Relaxed point defects in Ca3Nb4O12F2 (C2/c)

Each is one defect in a periodic cell, named by the atoms that it adds and removes. Nearby atoms may have rearranged, and its site needn't be the most stable one. Unless it was free, the lattice is the bulk crystal's, which may come from another functional.

One interstitial F atom (Ca24F17Nb32O96, charge +1), loosely relaxed in r2SCAN:
169
Lattice="0 -11.436 0 0.0079 -5.718 -10.4821 17.7481 2.859 0.0796" pbc="T T T"
O 1.432 -13.926 -10.366
O 6.04 -11.06 -10.388
F 8.945 -8.588 -10.427
O 1.436 -8.203 -10.366
O 6.022 -5.321 -10.403
O 12.042 -15.045 -10.276
O 11.516 -12.079 -9.983
O 16.43 -9.053 -9.957
O 11.461 -6.303 -9.902
O 16.443 -3.355 -9.94
O 3.62 -15.058 -9.796
O 3.852 -12.19 -9.801
O 3.641 -9.333 -9.808
O 3.862 -6.491 -9.815
Nb 15.29 -10.316 -9.375
Nb 12.701 -7.503 -9.356
Nb 15.314 -4.63 -9.356
Nb 12.802 -13.173 -9.338
Ca 0.025 -15.832 -9.175
Ca 7.487 -12.921 -9.153
Ca 0.016 -10.12 -9.173
Ca 10.181 -10.113 -9.122
Ca 7.529 -7.27 -9.145
Ca 10.094 -4.57 -8.961
Nb 2.469 -13.207 -8.884
Nb 5.03 -10.344 -8.882
Nb 2.468 -7.479 -8.88
Nb 5.037 -4.613 -8.886
O 13.891 -3.61 -8.465
O 14.103 -12.139 -8.421
O 13.881 -9.337 -8.437
O 14.094 -6.464 -8.449
O 6.218 -14.806 -8.319
O 1.331 -11.916 -8.337
O 6.227 -9.099 -8.346
O 1.329 -6.198 -8.319
F 8.812 -11.488 -7.861
O 16.295 -11.044 -7.876
O 16.304 -5.331 -7.859
O 11.746 -2.45 -7.863
O 6.025 -11.807 -7.762
O 1.436 -8.934 -7.752
F 8.952 -8.611 -7.809
O 11.731 -8.173 -7.811
O 6.012 -6.109 -7.798
F 8.748 -5.844 -7.778
F 8.946 -2.899 -7.848
O 1.433 -14.642 -7.737
O 11.527 -10.908 -7.311
O 16.407 -8.069 -7.325
O 11.502 -5.206 -7.251
O 16.414 -2.358 -7.342
O 3.637 -13.517 -7.184
O 3.866 -10.646 -7.186
O 3.629 -7.803 -7.188
O 3.866 -4.928 -7.19
Nb 15.294 -12.516 -6.751
Nb 15.264 -6.8 -6.754
Nb 12.698 -3.936 -6.758
Nb 12.705 -9.662 -6.735
Ca 0.051 -12.734 -6.583
Ca 7.538 -9.949 -6.551
Ca 10.176 -12.794 -6.521
Ca 0.022 -7.013 -6.547
Ca 7.524 -4.198 -6.517
Ca 10.164 -7.126 -6.444
Nb 5.034 -12.523 -6.251
Nb 2.464 -9.652 -6.266
Nb 5.037 -6.804 -6.271
Nb 2.473 -3.936 -6.259
O 14.137 -10.663 -5.85
O 13.854 -7.771 -5.815
O 14.098 -4.924 -5.836
O 13.89 -2.058 -5.823
O 1.332 -10.94 -5.706
O 6.226 -8.058 -5.744
O 1.333 -5.22 -5.7
O 6.226 -2.335 -5.713
O 16.344 -0.393 -5.26
F 8.803 -11.435 -5.241
O 6.032 -11.045 -5.156
O 11.715 -8.981 -5.19
F 8.907 -8.62 -5.196
O 16.264 -6.099 -5.241
F 8.806 -5.693 -5.226
O 6.03 -5.337 -5.16
O 11.721 -3.243 -5.232
F 8.927 -2.864 -5.208
O 1.444 -13.922 -5.125
O 1.423 -8.217 -5.125
O 11.503 -11.961 -4.691
O 16.482 -9.08 -4.726
O 16.423 -3.351 -4.707
O 3.868 -12.204 -4.562
O 3.632 -9.334 -4.57
O 3.859 -6.496 -4.574
O 11.458 -6.258 -4.633
O 3.642 -3.621 -4.568
Nb 15.378 -10.386 -4.193
Nb 12.691 -7.47 -4.122
Nb 15.275 -4.618 -4.139
Nb 12.698 -1.757 -4.13
Ca 0.015 -10.114 -3.939
Ca 10.136 -10.111 -3.895
Ca 7.52 -7.219 -3.938
Ca 0.042 -4.427 -3.92
Ca 10.153 -4.337 -3.895
Ca 7.541 -1.503 -3.915
Nb 5.029 -10.337 -3.649
Nb 2.462 -7.488 -3.646
Nb 5.038 -4.627 -3.639
Nb 2.464 -1.762 -3.637
O 13.915 -9.342 -3.346
O 14.081 -6.466 -3.2
O 13.869 -3.617 -3.212
O 14.086 -0.727 -3.189
O 1.325 -11.915 -3.08
O 6.218 -9.081 -3.121
O 1.32 -6.209 -3.082
O 6.227 -3.374 -3.106
F 8.81 -11.449 -2.601
F 8.961 -8.535 -2.62
F 8.738 -5.667 -2.646
O 16.273 -5.323 -2.622
F 8.929 -2.817 -2.57
O 11.722 -2.426 -2.591
O 16.297 0.388 -2.63
O 6.038 -11.802 -2.532
O 1.423 -8.939 -2.508
O 11.808 -8.15 -2.487
O 6.012 -6.113 -2.544
O 1.434 -3.208 -2.506
O 16.395 -8.065 -2.09
O 11.474 -5.149 -2.075
O 16.419 -2.359 -2.093
O 11.555 0.549 -2.099
O 3.858 -4.915 -1.952
O 3.865 -10.64 -1.949
O 3.596 -7.794 -1.946
O 3.633 -2.075 -1.944
Nb 12.884 -9.728 -1.737
Nb 15.271 -6.781 -1.514
Nb 12.695 -3.938 -1.517
Nb 15.274 -1.099 -1.516
Ca 10.085 -6.943 -1.361
Ca 7.495 -9.937 -1.332
Ca 0.016 -7.022 -1.312
Ca 7.526 -4.177 -1.285
Ca 0.015 -1.29 -1.311
Ca 10.156 -1.338 -1.248
Nb 2.46 -9.653 -1.025
Nb 5.001 -6.791 -1.022
Nb 2.461 -3.927 -1.016
Nb 5.034 -1.076 -1.02
O 13.856 -7.834 -0.595
O 14.081 -4.951 -0.572
O 13.871 -2.074 -0.581
O 14.114 0.785 -0.588
O 1.319 -10.934 -0.463
O 6.088 -8.099 -0.468
O 1.319 -5.211 -0.468
O 6.218 -2.333 -0.483
F 10.646 -8.91 -0.15
F 8.599 -8.487 -0.055
O 16.27 -6.091 -0.001
F 8.801 -5.652 0.001
O 11.734 -3.289 0.039
O 16.273 -0.372 -0.012
F 8.77 0.011 0.038

One interstitial F atom (Ca24F17Nb32O96, charge -1), relaxed in r2SCAN:
169
Lattice="0 -11.436 0 0.0079 -5.718 -10.4821 17.7481 2.859 0.0796" pbc="T T T"
F 8.917 -14.344 -10.429
O 1.459 -13.923 -10.385
O 6.037 -11.054 -10.408
O 1.474 -8.202 -10.392
O 6.013 -5.299 -10.435
O 12.04 -5.769 -10.258
O 11.526 -11.91 -9.906
O 16.445 -9.083 -9.938
O 16.47 -3.364 -9.913
O 3.644 -15.079 -9.802
O 3.876 -12.232 -9.809
O 3.657 -9.36 -9.808
O 3.875 -6.511 -9.809
Nb 12.702 -13.179 -9.375
Nb 15.285 -10.351 -9.376
Nb 12.584 -7.315 -9.408
Nb 15.306 -4.641 -9.387
Ca 7.568 -12.972 -9.158
Ca 10.168 -10.071 -9.152
Ca 7.654 -7.253 -9.16
F 10.356 -7.047 -9.191
Ca 10.183 -4.467 -9.159
Ca 17.738 -12.989 -9.09
Ca 17.745 -7.296 -9.079
Nb 2.476 -13.226 -8.877
Nb 5.054 -10.358 -8.879
Nb 2.476 -7.502 -8.879
Nb 5.052 -4.644 -8.882
O 14.124 -6.501 -8.477
O 13.878 -3.653 -8.483
O 14.112 -12.202 -8.448
O 13.905 -9.387 -8.449
O 6.241 -14.836 -8.327
O 1.33 -11.959 -8.301
O 6.241 -9.11 -8.343
O 1.332 -6.23 -8.309
F 8.801 -11.462 -7.873
O 16.323 -11.081 -7.891
O 16.311 -5.358 -7.885
O 1.47 -14.699 -7.769
O 6.037 -11.847 -7.788
O 1.465 -8.977 -7.773
F 8.917 -8.637 -7.767
O 6.008 -6.168 -7.835
F 8.692 -5.647 -7.823
F 8.966 -2.841 -7.814
O 11.75 -2.431 -7.828
O 11.923 -8.06 -7.695
O 11.521 -5.187 -7.355
O 11.483 -10.846 -7.327
O 16.418 -8.092 -7.312
O 16.427 -2.367 -7.313
O 3.654 -13.537 -7.184
O 3.878 -10.667 -7.182
O 3.643 -7.823 -7.179
O 3.882 -4.949 -7.177
Nb 12.729 -9.651 -6.77
Nb 15.249 -6.825 -6.771
Nb 12.716 -3.946 -6.777
Nb 15.289 -12.517 -6.749
Ca 10.174 -7.035 -6.602
Ca 10.185 -12.762 -6.532
Ca 7.553 -9.944 -6.529
Ca 7.574 -4.162 -6.504
Ca 17.726 -4.17 -6.462
Ca 17.723 -9.89 -6.445
Nb 5.046 -12.53 -6.259
Nb 2.468 -9.671 -6.261
Nb 5.058 -6.818 -6.278
Nb 2.469 -3.958 -6.257
O 14.127 -10.681 -5.826
O 13.93 -7.817 -5.761
O 14.1 -4.961 -5.849
O 13.884 -2.096 -5.841
O 1.317 -10.937 -5.69
O 6.251 -8.059 -5.726
O 1.319 -5.223 -5.685
O 6.248 -2.327 -5.706
O 16.294 -6.09 -5.276
O 16.314 -0.378 -5.267
F 8.793 -11.434 -5.246
O 6.021 -11.038 -5.172
O 11.771 -9.037 -5.177
F 8.953 -8.593 -5.199
O 1.457 -8.199 -5.152
F 8.824 -5.689 -5.233
O 6.036 -5.331 -5.186
O 11.744 -3.302 -5.225
F 8.968 -2.868 -5.176
O 1.469 -13.918 -5.15
O 11.508 -11.993 -4.74
O 16.407 -9.086 -4.672
O 11.484 -6.307 -4.661
O 16.404 -3.373 -4.685
O 3.871 -12.223 -4.567
O 3.641 -9.354 -4.567
O 3.878 -6.508 -4.567
O 3.652 -3.64 -4.565
Nb 12.701 -1.779 -4.152
Nb 15.244 -10.356 -4.113
Nb 12.677 -7.549 -4.093
Nb 15.268 -4.666 -4.138
Ca 10.173 -10.11 -3.912
Ca 7.591 -7.234 -3.931
Ca 10.21 -4.396 -3.867
Ca 7.577 -1.528 -3.895
Ca 17.718 -7.282 -3.844
Ca 17.717 -1.559 -3.831
Nb 5.047 -4.648 -3.652
Nb 5.041 -10.352 -3.642
Nb 2.47 -7.5 -3.646
Nb 2.472 -1.784 -3.636
O 14.1 -6.509 -3.204
O 13.861 -3.661 -3.199
O 14.103 -0.797 -3.215
O 1.321 -11.95 -3.075
O 13.86 -9.422 -3.139
O 6.231 -9.096 -3.116
O 1.324 -6.229 -3.076
O 6.241 -3.4 -3.115
O 16.328 0.325 -2.671
O 6.028 -11.838 -2.557
F 8.947 -8.57 -2.575
O 6.045 -6.126 -2.552
F 8.829 -5.763 -2.614
O 16.298 -5.37 -2.649
F 8.948 -2.858 -2.557
O 11.712 -2.442 -2.613
F 8.799 -0.039 -2.628
O 1.454 -8.967 -2.528
O 11.748 -8.225 -2.543
O 1.466 -3.258 -2.529
O 11.463 0.509 -2.186
O 16.408 -8.1 -2.066
O 16.408 -2.382 -2.062
O 3.868 -10.658 -1.95
O 11.508 -5.154 -2.01
O 3.644 -7.812 -1.948
O 3.884 -4.946 -1.946
O 3.65 -2.095 -1.945
Nb 15.25 -6.83 -1.515
Nb 12.712 -3.906 -1.499
Nb 15.279 -1.082 -1.499
Nb 12.64 -9.792 -1.408
Ca 7.543 -9.914 -1.323
Ca 7.544 -4.262 -1.327
Ca 10.209 -7.105 -1.225
Ca 17.73 -4.178 -1.23
Ca 10.178 -1.361 -1.202
Ca 17.727 1.534 -1.23
Nb 2.464 -9.669 -1.019
Nb 5.043 -6.813 -1.025
Nb 2.475 -3.953 -1.019
Nb 5.051 -1.092 -1.017
O 14.283 0.832 -0.698
O 13.875 -7.803 -0.55
O 14.092 -4.93 -0.589
O 1.321 -10.943 -0.458
O 6.227 -8.062 -0.479
O 1.334 -5.228 -0.453
O 6.245 -2.332 -0.48
O 13.875 -2.035 -0.541
F 8.745 0.055 -0.059
O 11.637 -8.887 -0.002
O 16.286 -6.096 -0.035
F 8.803 -5.755 0.002
O 11.698 -3.128 0.009
F 8.841 -3.001 0.014
O 16.342 -0.385 -0.018

One interstitial Ca atom (Ca25F16Nb32O96, charge +2), loosely relaxed in r2SCAN:
169
Lattice="0 -11.436 0 0.0079 -5.718 -10.4821 17.7481 2.859 0.0796" pbc="T T T"
F 8.941 -14.177 -10.408
O 1.46 -13.95 -10.381
O 1.463 -8.217 -10.374
O 6.089 -5.382 -10.378
O 6.055 -11.032 -10.308
F 9.101 -8.32 -10.322
O 16.413 -9.051 -9.952
O 11.552 -11.936 -9.948
O 11.545 -6.185 -9.938
O 16.425 -3.346 -9.949
O 3.656 -15.1 -9.798
O 3.873 -12.248 -9.778
O 3.61 -9.394 -9.801
O 3.921 -6.547 -9.791
Nb 12.74 -13.202 -9.408
Nb 15.275 -10.332 -9.395
Ca 7.647 -9.676 -9.433
Nb 12.711 -7.453 -9.411
Nb 15.287 -4.63 -9.401
Ca 7.67 -6.739 -9.253
Ca 7.483 -13.034 -9.113
Ca 17.727 -12.995 -9.118
Ca 10.529 -10.074 -9.112
Ca 17.736 -7.268 -9.096
Ca 10.283 -4.219 -9.102
Nb 2.428 -13.268 -8.856
Nb 2.47 -7.504 -8.872
Nb 5.017 -4.681 -8.864
Nb 4.79 -10.503 -8.771
O 14.117 -12.198 -8.477
O 13.859 -9.35 -8.467
O 14.106 -6.475 -8.47
O 13.88 -3.62 -8.487
O 6.251 -14.898 -8.344
O 1.318 -11.962 -8.317
O 1.343 -6.218 -8.32
O 5.981 -9.277 -8.118
F 8.653 -11.157 -8.015
O 16.302 -11.053 -7.906
O 11.651 -8.239 -7.942
F 8.887 -5.547 -7.854
O 16.307 -5.349 -7.906
O 11.697 -2.487 -7.927
O 1.415 -14.702 -7.765
F 8.917 -14.156 -7.762
O 5.936 -11.976 -7.77
O 1.444 -8.963 -7.751
F 8.643 -8.405 -7.817
O 6.043 -6.162 -7.769
O 11.553 -10.934 -7.272
O 16.413 -8.084 -7.336
O 11.56 -5.202 -7.325
O 16.43 -2.359 -7.336
O 3.614 -13.599 -7.167
O 3.625 -7.841 -7.158
O 3.868 -4.979 -7.176
O 3.759 -10.783 -7.099
Nb 15.3 -12.507 -6.78
Nb 15.286 -6.795 -6.78
Nb 12.735 -3.94 -6.789
Nb 12.735 -9.649 -6.747
Ca 10.257 -12.802 -6.462
Ca 17.721 -9.884 -6.458
Ca 10.2 -7.037 -6.526
Ca 7.572 -4.182 -6.483
Ca 17.739 -4.166 -6.48
Ca 7.499 -9.878 -6.326
Nb 5.037 -6.839 -6.256
Nb 2.445 -3.964 -6.269
Nb 5.021 -12.621 -6.208
Nb 2.403 -9.65 -6.207
O 13.863 -7.788 -5.873
O 14.118 -4.939 -5.851
O 13.884 -2.062 -5.87
O 14.116 -10.657 -5.841
O 1.263 -10.927 -5.669
O 1.316 -5.24 -5.688
O 6.234 -2.415 -5.693
O 6.211 -8.068 -5.648
F 8.84 -11.416 -5.295
O 11.706 -8.931 -5.274
O 16.312 -6.08 -5.289
F 8.812 -5.696 -5.255
O 11.708 -3.196 -5.31
O 16.316 -0.349 -5.287
F 8.969 -8.571 -5.187
O 6.022 -5.348 -5.156
F 8.956 -2.862 -5.153
O 1.448 -13.926 -5.139
O 6.031 -11.144 -5.115
O 1.441 -8.196 -5.109
O 11.536 -11.926 -4.686
O 16.411 -9.05 -4.704
O 11.526 -6.206 -4.729
O 16.428 -3.344 -4.721
O 3.608 -3.643 -4.578
O 3.866 -12.251 -4.51
O 3.642 -9.383 -4.543
O 3.875 -6.51 -4.542
Nb 12.708 -7.455 -4.169
Nb 15.298 -4.631 -4.163
Nb 12.731 -1.745 -4.175
Nb 15.29 -10.343 -4.143
Ca 10.222 -10.067 -3.883
Ca 7.567 -7.251 -3.925
Ca 10.262 -4.35 -3.915
Ca 17.732 -1.556 -3.86
Ca 7.565 -1.488 -3.93
Ca 17.718 -7.261 -3.822
Nb 4.974 -4.658 -3.679
Nb 5.011 -10.405 -3.609
Nb 2.47 -7.501 -3.605
Nb 2.445 -1.794 -3.619
O 13.89 -3.617 -3.258
O 13.88 -9.334 -3.245
O 14.113 -6.466 -3.237
O 6.143 -3.363 -3.158
O 14.121 -0.754 -3.232
O 1.323 -11.94 -3.06
O 6.233 -9.159 -3.121
O 1.341 -6.218 -3.051
F 8.813 -11.45 -2.655
O 11.715 -8.17 -2.667
F 8.891 -5.807 -2.704
O 16.325 -5.351 -2.673
O 11.714 -2.475 -2.687
O 16.318 0.377 -2.661
F 8.944 -8.563 -2.564
O 1.482 -8.973 -2.508
O 6.085 -6.07 -2.51
O 1.437 -3.249 -2.514
F 8.926 -2.877 -2.543
O 6.045 -0.459 -2.487
O 16.415 -8.081 -2.07
O 11.55 -5.197 -2.095
O 16.42 -2.367 -2.091
O 11.545 0.54 -2.102
O 3.896 -10.7 -1.907
O 3.677 -7.809 -1.922
O 3.873 -4.971 -1.933
O 3.669 -2.128 -1.907
Ca 7.504 -4.384 -1.71
Nb 12.729 -9.646 -1.56
Nb 12.736 -3.936 -1.582
Nb 15.282 -6.784 -1.537
Nb 15.29 -1.076 -1.537
Ca 7.558 -9.872 -1.321
Ca 10.241 -7.062 -1.268
Ca 10.259 -1.288 -1.317
Ca 17.729 -4.172 -1.217
Ca 17.735 1.543 -1.218
Nb 2.482 -9.701 -1.011
Nb 5.039 -6.785 -1.002
Nb 2.445 -3.964 -1.028
Nb 5.107 -1.197 -0.982
O 13.887 -7.782 -0.613
O 14.11 -4.927 -0.614
O 13.887 -2.045 -0.605
O 14.11 0.791 -0.614
O 6.224 -8.048 -0.483
O 1.339 -10.967 -0.444
O 1.319 -5.24 -0.445
O 6.352 -2.412 -0.356
O 11.71 -8.909 -0.071
F 8.868 -5.448 -0.105
O 11.741 -3.189 -0.086
F 8.943 0.245 -0.063
O 16.303 -6.059 -0.046
O 16.312 -0.35 -0.046

One interstitial Nb atom (Ca24F16Nb33O96, charge +5), loosely relaxed in r2SCAN:
169
Lattice="0 -11.436 0 0.0079 -5.718 -10.4821 17.7481 2.859 0.0796" pbc="T T T"
O 1.503 -13.947 -10.451
F 8.944 -14.282 -10.396
F 8.799 -11.402 -10.431
F 8.968 -8.57 -10.409
F 8.837 -5.662 -10.44
O 16.354 -3.289 -9.973
O 11.507 -11.907 -9.911
O 16.414 -9.061 -9.919
O 11.518 -6.197 -9.901
O 3.697 -15.139 -9.849
O 3.74 -9.415 -9.796
O 3.896 -6.483 -9.832
O 3.732 -12.195 -9.706
Nb 12.678 -13.166 -9.372
Nb 15.237 -10.345 -9.374
Nb 12.696 -7.454 -9.372
Nb 15.207 -4.563 -9.399
Ca 7.654 -12.959 -9.126
Ca 17.595 -13.025 -9.119
Ca 10.217 -10.069 -9.097
Ca 7.721 -7.197 -9.135
Ca 17.276 -7.135 -9.117
Ca 10.227 -4.335 -9.087
Nb 2.425 -10.851 -8.963
Nb 2.591 -13.858 -8.875
Nb 5.35 -10.275 -8.885
Nb 2.506 -7.448 -8.911
Nb 5.172 -4.744 -8.847
O 14.102 -12.16 -8.465
O 14.137 -6.455 -8.472
O 13.882 -9.335 -8.441
O 13.853 -3.591 -8.438
O 6.272 -14.869 -8.322
O 1.384 -12.244 -8.289
O 6.459 -9.024 -8.291
O 1.269 -6.323 -8.29
O 1.59 -9.274 -8.058
O 16.309 -5.34 -7.964
O 16.328 -11.091 -7.942
O 11.698 -2.438 -7.852
O 1.491 -14.939 -7.782
F 8.949 -14.254 -7.772
O 6.038 -11.807 -7.829
F 8.795 -11.425 -7.817
F 9.022 -8.523 -7.765
O 11.738 -8.146 -7.838
O 6.035 -6.198 -7.806
F 8.816 -5.695 -7.815
O 3.786 -10.639 -7.386
O 11.502 -10.887 -7.29
O 16.375 -8.045 -7.266
O 11.515 -5.168 -7.286
O 16.365 -2.353 -7.319
O 3.713 -13.608 -7.204
O 3.612 -7.861 -7.186
O 3.857 -4.993 -7.213
Nb 15.231 -12.489 -6.763
Nb 12.683 -9.636 -6.751
Nb 15.207 -6.753 -6.73
Nb 12.68 -3.905 -6.744
Ca 10.21 -12.751 -6.479
Ca 7.717 -9.882 -6.456
Ca 10.233 -7.026 -6.469
Ca 7.665 -4.196 -6.489
Ca 17.603 -9.884 -6.442
Ca 17.57 -4.106 -6.442
Nb 5.096 -12.545 -6.268
Nb 5.039 -6.833 -6.231
Nb 2.532 -9.531 -6.095
Nb 2.529 -4.068 -6.12
O 1.364 -10.849 -5.757
O 14.097 -10.648 -5.843
O 13.865 -7.769 -5.805
O 14.095 -4.929 -5.839
O 13.855 -2.047 -5.825
O 6.208 -8.059 -5.658
O 6.267 -2.325 -5.7
O 1.329 -5.266 -5.57
O 1.536 -13.866 -5.298
O 16.316 -11.727 -5.333
O 6.003 -10.986 -5.258
O 16.322 -5.987 -5.325
F 8.811 -11.411 -5.181
O 11.708 -8.934 -5.226
O 1.49 -8.094 -5.248
F 8.8 -5.696 -5.19
O 6.002 -5.299 -5.221
O 11.696 -3.214 -5.223
F 8.961 -2.872 -5.161
F 8.972 -8.559 -5.138
O 3.876 -12.179 -4.658
O 11.496 -11.921 -4.668
O 16.374 -9.028 -4.701
O 11.51 -6.198 -4.666
O 16.346 -3.301 -4.672
O 3.836 -6.477 -4.579
O 3.676 -9.337 -4.536
O 3.653 -3.627 -4.507
Nb 15.223 -10.314 -4.149
Nb 12.674 -7.461 -4.118
Nb 15.22 -4.61 -4.124
Nb 12.668 -1.744 -4.134
Ca 17.605 -7.257 -3.884
Ca 7.649 -7.232 -3.881
Ca 10.213 -4.364 -3.855
Ca 7.681 -1.525 -3.882
Ca 17.562 -1.544 -3.858
Ca 10.217 -10.066 -3.842
Nb 2.459 -1.709 -3.775
Nb 5.137 -10.371 -3.641
Nb 2.426 -7.414 -3.605
Nb 5.112 -4.653 -3.646
O 13.855 -9.327 -3.193
O 14.097 -6.449 -3.219
O 13.858 -3.609 -3.19
O 14.102 -0.731 -3.24
O 1.305 -11.932 -3.145
O 6.293 -9.135 -3.063
O 6.287 -3.427 -3.081
O 1.321 -6.174 -2.936
O 1.467 -8.998 -2.665
O 16.311 -5.357 -2.693
O 1.424 -3.26 -2.686
O 16.315 0.357 -2.729
O 6.013 -11.91 -2.627
F 8.788 -11.427 -2.571
O 11.688 -8.157 -2.607
O 5.965 -6.203 -2.596
F 8.781 -5.712 -2.578
O 11.714 -2.436 -2.598
F 8.957 -8.53 -2.526
F 8.98 -2.818 -2.538
O 16.38 -8.063 -2.093
O 3.89 -10.687 -1.986
O 11.497 -5.17 -2.041
O 16.397 -2.334 -2.019
O 3.617 -2.093 -1.979
O 11.495 0.547 -2.047
O 3.594 -7.784 -1.941
O 3.871 -4.91 -1.909
Nb 15.21 -1.042 -1.558
Nb 12.666 -9.627 -1.507
Nb 15.232 -6.784 -1.525
Nb 12.682 -3.922 -1.5
Ca 7.664 -9.883 -1.252
Ca 7.682 -4.17 -1.276
Nb 2.532 -3.69 -1.273
Ca 17.621 1.595 -1.256
Nb 2.43 -9.711 -1.168
Ca 10.206 -7.029 -1.227
Ca 17.601 -4.193 -1.205
Ca 10.226 -1.306 -1.235
Nb 5.019 -6.793 -1.043
Nb 5.097 -1.069 -1.033
O 13.858 -7.768 -0.575
O 14.098 -4.932 -0.594
O 13.881 -2.043 -0.573
O 14.053 0.788 -0.583
O 1.301 -10.924 -0.493
O 6.213 -2.346 -0.451
O 6.158 -8.023 -0.421
O 1.457 -4.973 -0.162
O 16.294 -0.206 -0.151
O 16.316 -6.025 -0.085
O 11.684 -8.911 0.007
O 6.041 -5.293 0.012
O 11.711 -3.207 0.02
O 1.616 -2.344 -0.047
O 6.058 0.395 0.02

One interstitial Nb atom (Ca24F16Nb33O96, charge +4, atomic moments summing to 0.9 μB), loosely relaxed in r2SCAN:
169
Lattice="0 -11.436 0 0.0079 -5.718 -10.4821 17.7481 2.859 0.0796" pbc="T T T"
O 1.492 -13.967 -10.451
F 8.947 -14.289 -10.408
F 8.807 -11.402 -10.437
F 8.973 -8.57 -10.413
O 16.356 -3.283 -9.971
O 11.507 -11.909 -9.917
O 16.399 -9.056 -9.932
O 11.517 -6.199 -9.909
O 3.699 -15.131 -9.848
O 3.726 -9.415 -9.752
O 3.905 -6.469 -9.835
O 3.737 -12.194 -9.708
Nb 12.679 -13.166 -9.377
Nb 15.238 -10.345 -9.377
Nb 12.696 -7.454 -9.377
Nb 15.214 -4.561 -9.403
Ca 7.651 -12.968 -9.136
Ca 17.622 -13.008 -9.113
Ca 10.212 -10.068 -9.101
Ca 7.702 -7.199 -9.147
Ca 17.311 -7.139 -9.139
Ca 10.219 -4.339 -9.096
Nb 2.61 -13.796 -8.901
Nb 5.357 -10.301 -8.883
Nb 2.494 -7.407 -8.917
Nb 5.173 -4.744 -8.86
Nb 2.428 -10.787 -8.809
O 14.102 -12.163 -8.467
O 14.128 -6.455 -8.474
O 13.877 -9.336 -8.446
O 13.851 -3.592 -8.444
O 6.289 -14.876 -8.333
O 1.368 -12.251 -8.308
O 6.466 -9.04 -8.3
O 1.267 -6.264 -8.298
O 1.51 -9.15 -8.021
O 16.301 -5.339 -7.963
O 16.323 -11.083 -7.936
O 11.702 -2.434 -7.854
O 1.509 -14.896 -7.781
O 6.072 -11.825 -7.822
F 8.81 -11.43 -7.822
F 9.023 -8.525 -7.769
O 11.737 -8.143 -7.841
O 6.038 -6.197 -7.805
F 8.817 -5.7 -7.821
F 8.957 -2.824 -7.776
O 11.505 -10.886 -7.294
O 3.87 -10.638 -7.319
O 16.379 -8.049 -7.283
O 11.513 -5.166 -7.293
O 16.369 -2.354 -7.32
O 3.723 -13.601 -7.194
O 3.605 -7.839 -7.194
O 3.869 -4.986 -7.213
Nb 15.237 -12.491 -6.766
Nb 12.685 -9.635 -6.755
Nb 15.217 -6.758 -6.74
Nb 12.682 -3.907 -6.75
Ca 10.206 -12.753 -6.482
Ca 7.704 -9.887 -6.458
Ca 10.224 -7.028 -6.473
Ca 7.65 -4.198 -6.491
Ca 17.602 -4.116 -6.452
Ca 17.63 -9.89 -6.438
Nb 5.104 -12.545 -6.26
Nb 2.491 -9.553 -6.152
Nb 5.034 -6.835 -6.235
Nb 2.531 -4.051 -6.139
O 1.329 -10.866 -5.751
O 14.095 -10.647 -5.846
O 13.864 -7.768 -5.814
O 14.092 -4.927 -5.842
O 13.856 -2.047 -5.829
O 6.209 -8.066 -5.673
O 6.277 -2.333 -5.701
O 1.332 -5.26 -5.593
O 1.531 -13.879 -5.264
O 16.313 -11.735 -5.326
O 16.312 -5.998 -5.32
F 8.821 -11.409 -5.186
O 6.016 -11 -5.239
O 11.707 -8.932 -5.23
O 1.457 -8.107 -5.206
F 8.806 -5.696 -5.194
O 6.01 -5.315 -5.208
O 11.697 -3.215 -5.227
F 8.962 -2.87 -5.163
F 8.967 -8.558 -5.141
O 11.499 -11.92 -4.672
O 16.374 -9.026 -4.71
O 11.512 -6.196 -4.672
O 16.355 -3.304 -4.683
O 3.88 -12.197 -4.64
O 3.841 -6.481 -4.577
O 3.66 -9.325 -4.535
O 3.655 -3.638 -4.508
Nb 15.23 -10.313 -4.154
Nb 12.678 -7.458 -4.126
Nb 15.228 -4.609 -4.13
Nb 12.67 -1.745 -4.139
Ca 17.631 -7.258 -3.89
Ca 7.621 -7.231 -3.885
Ca 10.205 -4.362 -3.86
Ca 7.66 -1.518 -3.885
Ca 17.597 -1.549 -3.862
Ca 10.21 -10.062 -3.846
Nb 5.098 -10.351 -3.655
Nb 2.477 -1.735 -3.737
Nb 2.429 -7.436 -3.623
Nb 5.107 -4.661 -3.635
O 13.854 -9.327 -3.202
O 14.097 -6.449 -3.222
O 13.858 -3.609 -3.198
O 14.1 -0.732 -3.242
O 1.311 -11.948 -3.132
O 6.277 -9.132 -3.07
O 6.293 -3.431 -3.088
O 1.322 -6.19 -2.945
O 16.304 -5.342 -2.683
O 1.425 -3.279 -2.65
O 16.309 0.367 -2.725
O 6.008 -11.904 -2.623
F 8.792 -11.424 -2.578
O 1.456 -9.008 -2.642
O 11.691 -8.151 -2.612
O 5.959 -6.202 -2.581
F 8.783 -5.712 -2.584
O 11.716 -2.431 -2.601
F 8.951 -8.528 -2.533
F 8.98 -2.815 -2.542
O 16.383 -8.06 -2.099
O 11.496 0.552 -2.053
O 3.887 -10.696 -1.985
O 11.495 -5.167 -2.048
O 16.401 -2.331 -2.029
O 3.621 -2.116 -1.964
O 3.594 -7.808 -1.936
O 3.878 -4.917 -1.901
Nb 15.216 -1.042 -1.564
Nb 12.669 -9.624 -1.513
Nb 15.24 -6.781 -1.528
Nb 12.684 -3.922 -1.507
Ca 7.638 -9.886 -1.265
Ca 7.668 -4.17 -1.279
Ca 17.64 1.595 -1.254
Nb 2.429 -9.72 -1.16
Ca 10.2 -7.03 -1.236
Ca 17.631 -4.181 -1.198
Nb 2.494 -3.765 -1.213
Ca 10.218 -1.305 -1.241
Nb 5.087 -1.089 -1.052
Nb 4.991 -6.8 -1.026
O 13.858 -7.765 -0.583
O 14.091 -4.932 -0.594
O 13.88 -2.04 -0.581
O 14.053 0.793 -0.587
O 1.294 -10.933 -0.485
O 6.219 -2.353 -0.456
O 6.155 -8.024 -0.421
O 16.31 -6.029 -0.079
O 1.439 -4.974 -0.136
O 16.289 -0.207 -0.15
O 11.686 -8.914 0.004
O 6.054 -5.302 0.014
O 11.714 -3.211 0.016
O 1.619 -2.321 -0.042
F 8.832 0.055 0.034
O 6.068 0.383 0.022
